Relaxed structures: Fm-3m Li2Se(110) on Fd-3m Ge(110)

1 cell of Li2Se(110) on 1 of Ge(110), with [1-10] along [1-10]; the film is strained by −5.0% and −5.0% in the plane and +2.4% along its normal. The learned potential PET-MAD placed the film on the substrate, for up to three pairs of terminations. DFT then relaxed up to 6 Å on each side of the interface, with the rest of the substrate held and the rest of the film rigid, and the same atoms of each slab alone.

The interface (22 Ge, 2 H, 18 Li and 9 Se atoms), relaxed in r2SCAN+rVV10:
51
Lattice="4.0008 0 0 0 5.658 0 0 0 53.76" pbc="T T F"
H 0.011 1.942 6.571
H 2.002 5.136 6.567
Ge 0.004 2.852 7.813
Ge 2.004 4.229 7.813
Ge 2.004 0.001 9.784
Ge 0.004 1.418 9.784
Ge 0.002 2.829 11.787
Ge 2.003 4.246 11.786
Ge 2 0 13.787
Ge 0 1.415 13.787
Ge 0 2.829 15.787
Ge 2 4.244 15.787
Ge 2 0 17.788
Ge 0 1.415 17.788
Ge 0 2.829 19.788
Ge 2 4.244 19.788
Ge 2 0 21.789
Ge 0 1.415 21.789
Ge 3.999 2.828 23.794
Ge 1.999 4.24 23.779
Ge 3.998 1.39 25.791
Ge 1.997 5.646 25.772
Ge 3.997 3.031 27.607
Ge 1.997 4.449 27.884
Li 1.992 0.414 29.883
Se 3.992 1.898 29.965
Li 1.992 3.327 30.165
Li 3.991 0.551 32.182
Li 3.991 3.337 32.18
Se 1.991 4.785 32.198
Li 1.99 0.495 34.346
Se 3.99 1.947 34.324
Li 1.99 3.401 34.343
Li 3.989 0.566 36.496
Li 3.991 3.327 36.498
Se 1.99 4.776 36.496
Li 1.991 0.498 38.652
Se 3.99 1.947 38.651
Li 1.989 3.395 38.651
Li 3.989 0.566 40.805
Li 3.991 3.327 40.806
Se 1.99 4.776 40.805
Li 1.991 0.5 42.949
Se 3.991 1.946 42.932
Li 1.992 3.394 42.947
Li 3.989 0.592 45.097
Li 3.993 3.302 45.096
Se 1.991 4.776 45.117
Li 1.993 0.623 47.139
Li 1.991 3.267 47.134
Se 3.991 1.946 47.268

The strained slab of Fm-3m Li2Se(110) alone (18 Li and 9 Se atoms), relaxed in r2SCAN+rVV10:
27
Lattice="4.0008 0 0 0 5.658 0 0 0 30.24" pbc="T T F"
Se 3.991 1.948 6.505
Li 1.99 0.626 6.636
Li 1.99 3.267 6.645
Li 3.988 0.591 8.671
Li 3.99 3.308 8.676
Se 1.988 4.778 8.657
Li 1.99 0.501 10.821
Se 3.988 1.948 10.837
Li 1.986 3.394 10.828
Li 3.986 0.568 12.963
Li 3.988 3.329 12.965
Se 1.986 4.778 12.964
Li 1.987 0.5 15.119
Se 3.986 1.949 15.118
Li 1.985 3.397 15.118
Li 3.986 0.568 17.272
Li 3.988 3.329 17.274
Se 1.986 4.778 17.273
Li 1.988 0.502 19.416
Se 3.988 1.948 19.399
Li 1.988 3.396 19.414
Li 3.985 0.594 21.565
Li 3.989 3.303 21.563
Se 1.987 4.778 21.584
Li 1.989 0.625 23.606
Li 1.988 3.269 23.602
Se 3.988 1.948 23.735
